Relaxed structures from a DFT study of randomly placed interstitial O atoms in TiSi (Pnma); 6.2 per 100 lattice sites

They can include metastable forms, forms that only their symmetry keeps from distorting, and reference structures, such as a clean host or a free molecule. Many lattices were held, and may come from another functional. Learned potentials proposed many of the starting structures, and made any amorphous part.

A periodic cell (12 O, 96 Si and 96 Ti atoms), relaxed in PBEsol with the lattice free:
204
Lattice="-12.9658 0.0089 0.0072 0.01 -14.9267 -0.058 -0.0081 0.0599 14.9822" pbc="T T T"
Ti -5.189 -14.085 0.621
Ti -11.833 -13.964 0.647
O -7.054 -13.313 0.683
Si -10.018 -12.087 0.719
Si -3.522 -12.123 0.667
Ti -11.799 -10.265 0.655
Ti -5.299 -10.188 0.686
Si -10 -8.398 0.728
Si -3.473 -8.412 0.722
Ti -11.852 -6.575 0.663
Ti -5.243 -6.54 0.717
Ti -11.844 -2.788 0.656
Ti -5.262 -2.747 0.718
Si -3.429 -0.96 0.743
Si -10.076 -4.727 0.783
Si -3.434 -4.67 0.757
Si -10.068 -0.909 0.806
Si -6.802 -8.332 1.648
Si -0.286 -12.126 1.722
Si -0.315 -8.504 1.679
Si -0.313 -4.662 1.663
Ti -8.632 -13.996 1.802
Ti -2.085 -13.975 1.796
Si -6.709 -12.096 1.812
Ti -2.109 -10.302 1.826
Ti -8.533 -10.244 1.824
Ti -2.05 -6.553 1.823
Si -6.786 -4.615 1.823
Ti -8.629 -2.789 1.806
Si -6.781 -0.965 1.776
Si -0.292 -0.913 1.765
Ti -8.587 -6.511 1.878
Ti -2.071 -2.795 1.86
Si -6.219 -10.287 3.039
Ti -10.881 -12.122 3.109
Ti -4.391 -12.139 3.084
Ti -10.9 -8.402 3.119
Si -12.755 -6.691 3.073
Ti -4.377 -4.624 3.132
Ti -4.387 -0.909 3.126
Si -12.694 -13.969 3.183
Si -12.68 -10.283 3.193
Ti -4.338 -8.364 3.181
Si -6.187 -6.452 3.227
Ti -10.873 -4.597 3.186
Si -6.216 -2.763 3.247
Si -12.692 -2.715 3.221
Ti -10.896 -0.9 3.18
Si -6.146 -14.017 3.28
O -12.444 -5.421 4.148
Si -9.479 -13.996 4.224
Si -2.962 -13.985 4.211
Ti -7.685 -12.197 4.229
Si -2.944 -10.273 4.243
Si -9.473 -10.225 4.197
O -5.95 -9.159 4.242
Si -2.881 -6.493 4.227
Si -3.007 -2.715 4.241
Ti -1.152 -12.129 4.289
Ti -1.141 -8.472 4.282
Ti -7.731 -8.214 4.302
Si -9.514 -6.464 4.258
Ti -7.657 -4.623 4.325
Si -9.448 -2.744 4.254
Ti -7.64 -0.899 4.348
Ti -1.156 -0.895 4.338
Ti -1.211 -4.503 4.386
Ti -11.81 -13.957 5.587
O -6.988 -10.951 5.639
Ti -11.811 -10.235 5.598
Ti -5.3 -6.458 5.647
Si -3.535 -4.636 5.631
Ti -5.342 -2.762 5.638
Ti -5.296 -14.023 5.657
Si -10.011 -12.109 5.654
Si -3.505 -12.133 5.667
Ti -5.128 -10.136 5.74
Si -10.005 -8.38 5.669
Si -3.39 -8.305 5.702
Ti -11.785 -6.51 5.662
Si -9.982 -4.586 5.729
Ti -11.8 -2.679 5.658
Si -9.984 -0.892 5.736
Si -3.522 -0.905 5.746
Si -0.259 -12.087 6.686
Si -0.263 -8.388 6.703
Si -6.783 -4.639 6.698
Si -0.275 -0.875 6.75
Ti -8.548 -13.953 6.752
Ti -2.058 -13.956 6.75
Si -6.7 -12.2 6.797
Ti -8.597 -10.245 6.752
Ti -2.068 -10.244 6.781
Si -6.799 -8.31 6.787
Ti -8.618 -6.498 6.809
Ti -2.025 -6.513 6.781
Si -0.214 -4.615 6.779
Ti -8.536 -2.764 6.788
Ti -2.053 -2.753 6.778
Si -6.759 -0.902 6.765
Si -12.659 -13.945 8.107
Ti -10.866 -12.077 8.065
Ti -4.421 -12.026 8.067
Ti -10.859 -8.372 8.095
Ti -4.389 -8.338 8.073
Si -6.226 -6.499 8.145
Ti -10.915 -4.67 8.108
Ti -4.436 -4.73 8.069
Si -6.153 -2.809 8.146
Ti -10.861 -0.866 8.135
Si -12.652 -10.215 8.168
Si -12.675 -6.537 8.192
Si -12.678 -2.716 8.214
Ti -4.391 -0.848 8.189
Si -6.203 -14.003 8.26
Si -6.187 -10.186 8.267
O -2.629 -3.934 8.285
Si -9.403 -13.911 9.124
Si -2.978 -13.819 9.093
Si -9.5 -2.888 9.115
Ti -1.154 -12.018 9.236
Si -9.472 -10.223 9.216
Si -2.966 -10.172 9.191
Si -2.905 -6.564 9.213
Si -9.523 -6.493 9.215
Ti -7.69 -4.667 9.221
Ti -7.625 -12.042 9.265
Ti -7.681 -8.354 9.281
Ti -1.114 -8.391 9.291
Ti -1.032 -4.667 9.312
Si -2.961 -2.618 9.317
Ti -7.734 -0.964 9.276
Ti -1.203 -0.871 9.317
Si -9.979 -1.081 10.492
Ti -11.751 -14.087 10.574
Ti -5.311 -13.753 10.629
Si -10.095 -12.041 10.637
Si -3.486 -11.995 10.638
Ti -5.273 -10.246 10.615
Ti -11.812 -10.1 10.61
Ti -11.833 -6.523 10.618
Ti -5.262 -6.452 10.564
Ti -5.202 -2.977 10.62
Ti -11.864 -2.803 10.617
Si -3.537 -0.585 10.646
O -0.491 -13.134 10.735
Si -10.005 -8.358 10.683
Si -3.522 -8.354 10.667
Si -10.059 -4.648 10.684
O -7.081 -7.252 10.825
Si -3.444 -4.748 10.764
O -6.951 -1.979 10.79
O -10.235 -14.844 11.643
Si -6.739 -11.975 11.701
Si -0.283 -8.344 11.727
Si -6.79 -4.662 11.688
Ti -8.551 -2.827 11.725
O -3.818 -1.903 11.678
Ti -8.531 -13.758 11.824
Ti -2.114 -13.776 11.752
Si -0.207 -11.855 11.83
Ti -8.631 -10.271 11.808
Ti -2.091 -10.163 11.806
Si -6.752 -8.622 11.787
Ti -8.668 -6.46 11.828
Ti -2.071 -6.546 11.817
Si -0.243 -4.698 11.753
Ti -2.084 -2.916 11.826
Si -0.389 -0.944 11.78
Si -6.686 -0.639 11.816
Ti -4.323 -12.056 13.088
Ti -10.924 -11.982 13.118
Ti -4.412 -8.367 13.095
Ti -10.852 -8.298 13.11
Si -6.269 -6.636 13.143
Si -6.169 -13.793 13.168
Si -12.69 -6.508 13.218
Ti -10.88 -4.708 13.157
Ti -4.351 -4.732 13.159
Si -12.685 -2.799 13.192
O -9.268 -1.631 13.154
Ti -11.095 -0.775 13.247
Ti -4.453 -0.808 13.224
Si -12.759 -13.845 13.278
Si -6.128 -10.289 13.29
Si -12.661 -10.08 13.267
Si -6.191 -2.761 13.303
Si -2.901 -13.929 14.211
Si -9.5 -10.169 14.236
Si -2.964 -10.189 14.232
Ti -7.651 -8.434 14.238
Si -2.937 -6.515 14.244
O -5.947 -5.368 14.229
Ti -7.653 -0.923 14.231
Si -9.533 -13.869 14.265
Ti -7.713 -11.993 14.253
Ti -1.146 -11.999 14.271
Ti -1.172 -8.336 14.291
Si -9.428 -6.504 14.293
Ti -1.147 -4.631 14.272
Si -9.599 -2.829 14.344
Si -2.959 -2.785 14.297
Ti -1.14 -0.91 14.328
Ti -7.768 -4.536 14.387

A periodic cell (12 O, 96 Si and 96 Ti atoms), relaxed in PBEsol with the lattice free:
204
Lattice="-12.9929 0.0011 0.0032 0.0031 -11.2215 -10.042 -0.0016 -11.1379 9.9513" pbc="T T T"
Si -3.574 -12.071 -9.248
O -0.584 -11.015 -9.248
Si -6.739 -12.031 -8.304
Ti -8.604 -10.25 -8.184
Ti -2.116 -10.194 -8.212
Si -0.153 -12.232 -8.133
Si -6.256 -13.906 -6.878
Ti -10.929 -12.012 -6.861
Ti -4.422 -12.048 -6.85
Ti -10.88 -8.388 -6.892
Ti -4.39 -8.387 -6.866
Si -6.222 -10.21 -6.794
Si -12.69 -14.05 -6.718
Si -12.698 -10.195 -6.71
Ti -7.691 -15.817 -5.754
Ti -7.707 -12.044 -5.797
Si -2.901 -10.313 -5.833
Si -9.474 -10.211 -5.754
Si -9.47 -6.545 -5.754
Si -2.958 -6.533 -5.845
Ti -1.179 -15.834 -5.707
Si -9.517 -13.908 -5.75
Si -2.943 -13.947 -5.743
Ti -1.092 -12.133 -5.724
Ti -7.672 -8.371 -5.707
Ti -1.175 -8.378 -5.661
Ti -5.274 -13.872 -4.469
Ti -11.806 -13.968 -4.357
Ti -5.327 -10.269 -4.382
Si -3.478 -8.526 -4.44
Ti -11.836 -6.552 -4.362
Ti -5.433 -6.487 -4.384
Si -9.988 -15.826 -4.329
Si -3.563 -15.835 -4.347
Si -10.037 -12.066 -4.302
Si -3.463 -12.079 -4.307
Ti -11.828 -10.223 -4.348
Si -10.03 -8.386 -4.3
O -7.053 -14.767 -4.206
Si -6.862 -12.12 -3.446
O -3.853 -7.245 -3.368
Si -0.257 -15.804 -3.282
Ti -2.079 -13.993 -3.253
Si -0.257 -12.124 -3.289
Si -6.811 -8.389 -3.346
Si -0.203 -4.671 -3.255
Ti -8.637 -17.757 -3.21
Ti -2.163 -17.697 -3.234
Si -6.777 -16.123 -3.219
Ti -8.65 -13.959 -3.206
Ti -2.036 -10.264 -3.235
Ti -8.599 -10.23 -3.163
Si -0.276 -8.391 -3.241
Ti -8.606 -6.552 -3.198
Ti -2.008 -6.467 -3.167
Si -6.808 -4.669 -3.228
Si -6.278 -10.356 -1.96
Ti -10.897 -19.555 -1.93
Ti -4.445 -19.564 -1.935
Ti -4.435 -15.878 -1.945
Ti -10.882 -15.825 -1.924
Si -6.248 -14.107 -1.93
Ti -10.892 -12.118 -1.88
Ti -4.308 -12.121 -1.87
Ti -10.91 -8.422 -1.891
Ti -4.311 -8.421 -1.86
Si -12.634 -17.677 -1.778
Si -12.709 -13.985 -1.814
Si -12.701 -10.274 -1.804
Si -12.686 -6.535 -1.787
Si -6.296 -6.487 -1.775
Ti -10.863 -4.67 -1.832
Ti -4.418 -4.67 -1.779
Si -12.667 -2.834 -1.767
Si -6.24 -2.8 -1.789
Si -6.174 -17.727 -1.648
Si -2.925 -14.09 -0.871
O -5.913 -12.848 -0.853
Si -9.48 -21.409 -0.795
Si -3.01 -21.359 -0.824
Ti -1.151 -19.464 -0.791
Si -9.468 -17.694 -0.802
Si -3.008 -17.704 -0.808
Ti -7.671 -15.874 -0.757
Ti -1.157 -15.906 -0.768
Si -9.473 -13.988 -0.762
Si -2.874 -10.258 -0.834
Si -9.516 -10.235 -0.751
O -5.872 -9.097 -0.834
Si -9.486 -6.59 -0.829
Si -2.88 -6.604 -0.753
Si -9.443 -2.774 -0.801
Ti -7.654 -19.578 -0.732
Ti -7.753 -12.083 -0.684
Ti -1.153 -12.139 -0.743
Ti -1.081 -8.413 -0.663
Ti -1.164 -4.677 -0.661
Ti -7.703 -4.64 -0.662
Si -3.002 -2.907 -0.687
Ti -1.083 -1.008 -0.668
Ti -7.671 -0.912 -0.652
Ti -7.733 -8.369 -0.639
Ti -11.785 -21.28 0.577
Ti -5.346 -21.348 0.6
Si -3.541 -19.532 0.642
Ti -11.802 -17.721 0.59
Ti -11.868 -13.989 0.618
Ti -5.28 -14.007 0.635
Si -3.361 -12.279 0.586
Ti -11.86 -10.288 0.628
Ti -11.845 -6.505 0.626
Si -9.956 -4.806 0.589
Ti -5.4 -2.753 0.646
Si -9.974 -19.513 0.658
Ti -5.322 -17.675 0.664
Si -3.512 -15.871 0.651
Si -10.032 -15.839 0.66
Si -10.053 -12.127 0.683
Ti -5.364 -10.221 0.708
Si -10.082 -8.398 0.695
Si -3.461 -8.361 0.726
Ti -5.365 -6.513 0.661
Si -3.487 -4.892 0.674
Ti -11.867 -2.874 0.701
Si -10.082 -0.865 0.721
Si -0.284 -15.956 1.608
Si -0.348 -12.127 1.646
Si -6.793 -19.526 1.69
Si -0.283 -19.492 1.695
Ti -2.106 -17.711 1.745
Si -6.8 -15.825 1.687
O -3.79 -11.02 1.665
Si -0.192 -8.38 1.73
Si -6.859 -4.636 1.748
O -10.267 -3.571 1.717
O -3.816 -3.54 1.658
Ti -8.596 -17.676 1.78
Ti -2.041 -14.094 1.761
Ti -8.611 -13.978 1.8
Si -6.819 -12.131 1.771
Ti -8.623 -10.252 1.795
Si -6.819 -8.372 1.815
Ti -8.609 -6.601 1.78
Si -0.324 -4.664 1.775
Ti -1.994 -10.156 1.857
Ti -2.03 -6.599 1.852
Ti -2.014 -2.705 1.879
Ti -8.532 -2.607 1.851
Si -12.77 -14.173 3.024
Si -6.236 -17.677 3.149
Ti -10.89 -15.874 3.071
Ti -4.406 -15.839 3.091
Ti -10.861 -12.143 3.112
Ti -10.869 -8.345 3.126
Ti -4.462 -8.294 3.136
Si -12.698 -6.514 3.142
Si -12.698 -17.704 3.167
Si -6.24 -14.017 3.185
Ti -4.437 -12.173 3.154
Si -6.266 -10.267 3.185
Si -12.664 -10.204 3.207
Si -6.291 -6.491 3.226
Ti -10.931 -4.7 3.196
Ti -4.497 -4.626 3.162
O -12.468 -12.895 4.091
Si -9.473 -14.011 4.217
Si -2.908 -13.992 4.181
Si -9.515 -10.266 4.21
Si -9.445 -6.497 4.242
Si -3.04 -6.462 4.214
Ti -1.154 -15.92 4.276
Ti -7.66 -15.839 4.291
Ti -7.672 -12.195 4.283
Si -3.017 -10.175 4.265
Ti -7.696 -8.387 4.314
Ti -1.194 -8.385 4.285
Ti -1.216 -11.976 4.375
Ti -5.363 -13.976 5.598
Ti -11.792 -13.947 5.627
Si -3.526 -12.133 5.627
Ti -5.284 -10.306 5.578
Ti -5.316 -6.536 5.647
Ti -11.73 -6.42 5.604
Si -10.023 -15.847 5.669
Si -3.524 -15.778 5.668
Si -9.985 -12.095 5.689
Ti -11.805 -10.207 5.656
Si -10.05 -8.353 5.665
Si -3.561 -8.353 5.701
O -0.586 -7.148 5.734
O -7.081 -9.519 5.837
Ti -2.024 -13.994 6.75
Si -6.82 -12.128 6.726
Ti -8.614 -13.974 6.775
Si -0.224 -12.049 6.757
Ti -8.694 -10.203 6.811
Ti -2.085 -10.155 6.781
Si -0.226 -8.431 6.828
Si -6.752 -8.211 6.887
Ti -10.875 -12.085 8.107
Ti -4.507 -11.997 8.059
O -2.644 -12.747 8.197
Si -12.664 -10.233 8.2
Si -6.237 -10.192 8.299

A periodic cell (12 O, 96 Si and 96 Ti atoms), relaxed in PBEsol with the lattice free:
204
Lattice="6.4958 -11.1741 0.0166 13.0025 7.4561 0.0034 0.0123 -0.0153 15.005" pbc="T T T"
Si 9.544 -8.488 0.616
Ti 7.573 -6.504 0.647
Si 9.517 -4.671 0.647
Ti 7.55 -2.842 0.634
Si 9.487 -0.9 0.631
Ti 7.66 0.877 0.647
Ti 7.688 -10.209 0.66
Ti 14.235 -6.538 0.747
Ti 14.142 -2.724 0.703
Si 2.956 -0.93 0.73
Ti 14.166 0.931 0.697
Si 9.54 2.608 0.688
Ti 14.131 4.684 0.681
Si 2.895 -4.639 0.829
Si 15.935 -4.492 0.832
Si 15.954 -0.971 0.853
O 9.192 -7.167 1.685
O 9.114 -2.21 1.74
Si 6.213 -8.381 1.773
Ti 4.368 -6.508 1.849
Si 6.188 -4.652 1.799
Si 12.833 -4.626 1.775
Ti 4.38 -2.803 1.811
Si 6.19 -0.963 1.775
Si 12.741 -0.922 1.816
Ti 10.945 0.826 1.785
Ti 4.438 0.891 1.778
Si 6.23 2.776 1.782
Si 12.646 2.814 1.773
Ti 10.953 4.849 1.79
Si 12.789 6.609 1.775
Ti 11.041 -6.428 1.866
Ti 11.007 -2.834 1.894
Ti 17.439 -2.75 1.922
O 9.241 3.821 1.857
Ti 8.579 -8.326 3.185
Si 6.713 -6.51 3.197
Ti 8.564 -4.64 3.202
Ti 15.088 -4.512 3.229
Ti 2.115 -0.91 3.176
Ti 8.552 -0.935 3.197
Ti 15.072 -0.926 3.209
Si 6.709 0.887 3.215
Si 13.253 0.955 3.246
Ti 15.022 2.847 3.187
Si 13.243 4.705 3.21
Si 6.813 -10.215 3.255
Si 13.287 -6.47 3.28
Si 6.678 -2.82 3.292
Si 13.282 -2.748 3.27
Ti 8.509 2.697 3.269
Si 3.518 -2.786 4.183
Si 10.07 0.915 4.175
Si 3.579 1.016 4.164
Si 16.427 0.957 4.242
Ti 5.326 -8.418 4.348
Si 10.113 -6.482 4.329
Ti 11.844 -4.6 4.292
Si 16.544 -2.749 4.309
Ti 5.384 2.809 4.322
Ti 11.804 2.828 4.345
Si 10.063 4.809 4.255
Ti 5.256 -4.657 4.38
Si 10.047 -2.791 4.364
Ti 5.304 -0.947 4.374
Ti 11.841 -0.924 4.369
Ti 11.881 6.591 4.35
Ti 7.786 -6.597 5.59
Si 3.023 -0.766 5.597
Si 9.531 2.965 5.609
Ti 7.673 -10.227 5.66
Si 9.539 -8.408 5.745
Ti 14.164 -6.461 5.665
Si 2.875 -4.667 5.714
Ti 7.651 -2.751 5.679
Ti 14.182 -2.744 5.656
Si 9.465 -0.956 5.747
Si 15.953 -0.869 5.702
Ti 7.592 0.877 5.668
Ti 14.074 0.934 5.669
Ti 14.065 4.665 5.657
O 5.953 -5.86 5.817
Si 9.46 -4.644 5.755
Si 15.97 -4.586 5.775
Si 12.692 -4.544 6.672
O 2.67 -2.045 6.66
O 9.145 1.716 6.692
Si 6.207 2.803 6.691
Si 6.301 -8.391 6.78
Ti 10.931 -6.497 6.848
Ti 4.316 -6.409 6.831
Si 6.176 -0.962 6.805
Si 12.723 -0.98 6.768
Ti 4.434 0.96 6.845
Si 12.634 2.803 6.766
Ti 10.895 4.756 6.837
Si 12.722 6.539 6.79
Si 6.328 -4.573 6.897
Ti 4.463 -2.889 6.893
Ti 10.883 -2.782 6.877
Ti 17.447 -2.768 6.857
Ti 10.929 0.822 6.895
Si 13.22 -6.35 8.037
Ti 15.038 -0.857 8.133
Si 6.795 -10.251 8.239
Ti 8.63 -8.408 8.151
Ti 8.596 -4.674 8.158
Ti 15.1 -4.659 8.177
Si 13.336 -2.803 8.235
Ti 2.028 -0.981 8.193
Ti 8.579 -1.024 8.173
Si 13.238 0.924 8.167
Ti 15.038 2.743 8.177
Si 6.857 -6.54 8.327
Si 6.787 -2.764 8.313
Si 6.76 0.835 8.26
Ti 8.592 2.797 8.263
Si 13.21 4.627 8.262
O 16.854 -1.628 8.379
Si 10.037 -6.572 9.249
Si 3.475 0.855 9.244
O 7.005 3.64 9.205
Ti 5.365 -4.669 9.325
Ti 11.807 -4.575 9.298
Si 3.527 -2.829 9.322
Si 9.994 -2.823 9.282
Ti 11.848 -1.042 9.324
Si 10.003 0.794 9.297
Si 16.542 0.96 9.297
Ti 11.778 2.783 9.303
Si 10.031 4.677 9.288
Ti 5.46 -8.385 9.362
Si 16.5 -2.938 9.431
Ti 5.315 -0.963 9.381
Ti 5.299 2.597 9.371
Ti 11.856 6.519 9.372
Ti 14.221 0.781 10.611
Ti 7.657 -10.239 10.674
Si 9.487 -8.421 10.735
Ti 7.693 -6.56 10.686
O 12.534 -5.79 10.716
Si 2.896 -4.657 10.694
Si 9.473 -4.691 10.722
Ti 7.667 -2.831 10.674
Ti 14.215 -2.734 10.681
Si 2.954 -0.939 10.747
Ti 7.673 0.814 10.7
Si 9.561 2.664 10.727
Ti 14.155 4.743 10.683
Si 9.466 -1.031 10.75
O 12.472 1.677 10.796
Ti 7.813 4.457 10.79
Si 15.908 -4.715 10.851
Si 16.011 -0.956 10.877
Si 6.265 -4.673 11.73
Si 6.254 -8.402 11.81
Ti 4.443 -6.525 11.815
Ti 10.946 -6.542 11.781
Ti 4.393 -2.773 11.834
Ti 10.933 -2.844 11.824
Si 6.209 -0.996 11.776
Si 12.743 -1.012 11.804
Ti 10.943 0.761 11.776
Ti 4.397 0.863 11.805
Ti 10.995 4.713 11.812
Si 12.751 6.587 11.792
Si 12.82 -4.557 11.883
Ti 17.412 -2.796 11.873
Si 6.209 2.659 11.873
Si 12.825 2.95 11.861
Ti 8.611 -4.692 13.144
Ti 15.01 2.871 13.147
Ti 8.638 -8.403 13.184
Si 6.804 -6.543 13.22
Ti 15.054 -4.53 13.247
Si 6.778 -2.849 13.201
Ti 8.59 -1.041 13.179
Ti 15.089 -0.972 13.233
Ti 2.105 -0.926 13.153
Ti 8.551 2.6 13.155
Si 6.812 -10.224 13.267
Si 13.406 -6.566 13.343
O 3.824 -5.418 13.339
Si 13.289 -2.743 13.324
Si 6.739 0.8 13.27
Si 13.323 0.894 13.315
O 10.287 3.601 13.259
Si 13.266 4.794 13.313
Si 10.125 -6.534 14.171
Si 10.101 -2.86 14.189
Si 3.598 0.837 14.203
Si 10.095 0.831 14.158
Si 3.498 -2.782 14.289
Si 16.553 -2.744 14.319
Ti 11.869 2.809 14.296
Si 9.991 4.875 14.347
Ti 5.361 -8.386 14.378
Ti 5.399 -4.651 14.361
Ti 11.929 -4.681 14.352
Ti 5.353 -1.035 14.359
Ti 11.855 -0.973 14.415
Si 16.473 0.787 14.436
Ti 5.365 2.755 14.374
Ti 11.854 6.616 14.398
